Relaxed structures: P63/mmc Ru(0001) on P-3m1 Ba3MgNb2O9(11-20)

11 cells of Ru(0001) on 1 of Ba3MgNb2O9(11-20), with [5-4-10] along [0001]; the film is strained by +4.1% and −2.3% in the plane and −0.2% along its normal. The learned potential PET-MAD placed the film on the substrate, for up to three pairs of terminations. DFT then relaxed up to 6 Å on each side of the interface, with the rest of the substrate held and the rest of the film rigid, and the same atoms of each slab alone.

The interface (Ba21Mg7Nb14O63Ru66), relaxed in r2SCAN+rVV10:
171
Lattice="7.0718 0 0 0 9.9798 0 0 0 46.08" pbc="T T F"
O 4.806 4.136 6.926
O 2.356 5.951 7.005
O 0.17 2.381 7.213
Ba 2.38 3.408 7.934
Nb 5.79 3.184 8.101
O 4.673 1.572 8.199
O 2.204 8.438 8.215
O 0.069 5.145 8.335
Ba 4.766 6.402 8.261
Ba 0.015 0.077 8.409
Nb 1.397 6.604 8.389
Mg 3.486 9.957 8.581
O 7.027 7.564 9.635
O 2.245 0.911 9.721
O 4.799 4.097 9.66
O 4.769 9.073 9.721
O 2.428 5.938 9.769
O 6.997 2.426 9.877
Ba 7.038 4.958 11.132
Nb 1.239 1.742 11.167
Ba 4.705 1.726 11.171
O 2.304 3.313 11.183
Mg 3.589 4.96 11.164
O 4.804 6.685 11.191
Nb 5.828 8.313 11.177
O 0.001 9.942 11.183
Ba 2.358 8.35 11.26
O 2.307 0.854 12.581
O 0 2.495 12.62
O 0 7.485 12.62
O 4.765 9.126 12.581
O 4.765 4.136 12.659
O 2.307 5.844 12.659
Ba 0 0 14.06
Mg 3.536 0 14.06
O 4.765 1.708 14.06
Ba 2.356 3.327 14.06
Nb 5.804 3.327 14.06
O 0 4.99 14.06
Nb 1.267 6.653 14.06
Ba 4.716 6.653 14.06
O 2.307 8.271 14.06
O 2.307 0.854 15.54
O 0 2.495 15.501
O 4.765 4.136 15.462
O 2.307 5.844 15.462
O 0 7.485 15.501
O 4.765 9.126 15.54
O 0 0 16.941
Nb 1.267 1.663 16.941
Ba 4.716 1.663 16.941
O 2.307 3.282 16.941
Ba 0 4.99 16.941
Mg 3.536 4.99 16.941
O 4.765 6.698 16.941
Ba 2.356 8.316 16.941
Nb 5.804 8.316 16.941
O 2.307 0.854 18.343
O 4.765 9.126 18.343
O 0 2.495 18.382
O 4.765 4.136 18.421
O 2.307 5.844 18.421
O 0 7.485 18.382
Ba 0 0 19.822
Mg 3.536 0 19.822
O 4.765 1.708 19.822
Ba 2.356 3.327 19.822
Nb 5.804 3.327 19.822
O 0 4.99 19.822
Nb 1.267 6.653 19.822
Ba 4.716 6.653 19.822
O 2.307 8.271 19.822
O 4.765 4.136 21.223
O 2.307 5.844 21.223
O 2.307 0.854 21.302
O 0 2.495 21.262
O 0 7.485 21.262
O 4.765 9.126 21.302
Nb 1.25 1.701 22.713
Ba 4.708 1.702 22.706
O 2.321 3.285 22.692
Mg 3.571 4.974 22.689
Ba 7.043 4.971 22.702
O 4.769 6.718 22.694
Ba 2.355 8.348 22.68
Nb 5.806 8.341 22.694
O 0.005 9.948 22.699
O 7.046 2.501 24.015
O 4.834 4.133 24.098
O 2.267 0.881 24.174
O 2.343 5.815 24.215
O 7.046 7.509 24.233
O 4.78 9.107 24.158
O 4.752 1.679 25.499
Nb 1.265 6.634 25.513
Ba 4.699 6.611 25.541
O 2.265 8.285 25.501
Mg 3.52 9.974 25.542
Ba 0 0.061 25.576
Ba 2.346 3.331 25.599
Nb 5.772 3.291 25.62
O 7.049 5.107 25.57
O 0.151 2.496 26.618
O 4.555 4.21 26.749
O 2.278 5.956 27.078
Ru 5.115 0.832 28.688
Ru 2.588 1.709 28.716
Ru 0.027 2.636 28.653
Ru 4.474 3.653 28.706
Ru 6.378 5.489 28.721
Ru 1.24 7.245 28.665
Ru 5.759 8.17 28.676
Ru 3.183 9.107 28.667
Ru 0.647 9.952 28.746
Ru 1.889 4.617 28.761
Ru 3.782 6.377 28.763
Ru 6.643 1.195 30.733
Ru 4.083 2.084 30.74
Ru 1.509 2.982 30.714
Ru 6.024 3.884 30.719
Ru 0.83 5.746 30.744
Ru 5.359 6.639 30.729
Ru 0.217 8.429 30.731
Ru 4.711 9.35 30.708
Ru 2.161 0.276 30.761
Ru 3.438 4.795 30.754
Ru 2.785 7.552 30.77
Ru 5.135 0.883 32.86
Ru 2.559 1.803 32.865
Ru 7.061 2.707 32.857
Ru 4.498 3.602 32.856
Ru 1.912 4.512 32.857
Ru 6.409 5.411 32.86
Ru 3.843 6.335 32.862
Ru 1.267 7.24 32.865
Ru 5.769 8.148 32.866
Ru 3.206 9.051 32.87
Ru 0.625 9.963 32.859
Ru 2.154 0.276 34.989
Ru 6.655 1.183 34.989
Ru 4.083 2.09 34.989
Ru 1.511 2.998 34.989
Ru 6.012 3.905 34.989
Ru 3.44 4.812 34.989
Ru 0.869 5.719 34.989
Ru 5.369 6.627 34.989
Ru 2.797 7.534 34.989
Ru 0.226 8.441 34.989
Ru 4.726 9.348 34.989
Ru 5.132 0.885 37.131
Ru 2.561 1.792 37.131
Ru 7.061 2.699 37.131
Ru 4.489 3.606 37.131
Ru 1.918 4.514 37.131
Ru 6.418 5.421 37.131
Ru 3.847 6.328 37.131
Ru 1.275 7.235 37.131
Ru 5.775 8.143 37.131
Ru 3.204 9.05 37.131
Ru 0.632 9.957 37.131
Ru 2.169 0.263 39.179
Ru 6.67 1.17 39.179
Ru 4.098 2.077 39.179
Ru 1.527 2.984 39.179
Ru 6.027 3.892 39.179
Ru 3.455 4.799 39.179
Ru 0.884 5.706 39.179
Ru 5.384 6.613 39.179
Ru 2.812 7.521 39.179
Ru 0.241 8.428 39.179
Ru 4.741 9.335 39.179

The strained slab of P63/mmc Ru(0001) alone (Ru66), relaxed in r2SCAN+rVV10:
66
Lattice="7.0718 0 0 0 9.9798 0 0 0 24" pbc="T T F"
Ru 0.624 0.004 6.78
Ru 5.124 0.911 6.78
Ru 2.552 1.819 6.78
Ru 7.053 2.726 6.78
Ru 4.481 3.633 6.78
Ru 1.909 4.54 6.78
Ru 6.41 5.448 6.78
Ru 3.838 6.355 6.78
Ru 1.267 7.262 6.78
Ru 5.767 8.169 6.78
Ru 3.195 9.077 6.78
Ru 2.153 0.3 8.803
Ru 6.654 1.208 8.803
Ru 4.082 2.115 8.803
Ru 1.51 3.022 8.803
Ru 6.011 3.929 8.803
Ru 3.439 4.837 8.803
Ru 0.868 5.744 8.803
Ru 5.368 6.651 8.803
Ru 2.796 7.558 8.803
Ru 0.225 8.466 8.803
Ru 4.725 9.373 8.803
Ru 0.631 0.005 10.93
Ru 5.131 0.912 10.93
Ru 2.559 1.819 10.93
Ru 7.06 2.727 10.93
Ru 4.488 3.634 10.93
Ru 1.917 4.541 10.93
Ru 6.417 5.448 10.93
Ru 3.845 6.356 10.93
Ru 1.274 7.263 10.93
Ru 5.774 8.17 10.93
Ru 3.202 9.077 10.93
Ru 2.155 0.298 13.055
Ru 6.656 1.206 13.055
Ru 4.084 2.113 13.055
Ru 1.513 3.02 13.055
Ru 6.013 3.927 13.055
Ru 3.441 4.835 13.055
Ru 0.87 5.742 13.055
Ru 5.37 6.649 13.055
Ru 2.798 7.556 13.055
Ru 0.227 8.464 13.055
Ru 4.727 9.371 13.055
Ru 0.633 0 15.197
Ru 5.133 0.907 15.197
Ru 2.562 1.814 15.197
Ru 7.062 2.722 15.197
Ru 4.491 3.629 15.197
Ru 1.919 4.536 15.197
Ru 6.419 5.443 15.197
Ru 3.848 6.351 15.197
Ru 1.276 7.258 15.197
Ru 5.776 8.165 15.197
Ru 3.205 9.072 15.197
Ru 2.171 0.285 17.246
Ru 6.671 1.192 17.246
Ru 4.099 2.1 17.246
Ru 1.528 3.007 17.246
Ru 6.028 3.914 17.246
Ru 3.456 4.821 17.246
Ru 0.885 5.729 17.246
Ru 5.385 6.636 17.246
Ru 2.813 7.543 17.246
Ru 0.242 8.45 17.246
Ru 4.742 9.358 17.246
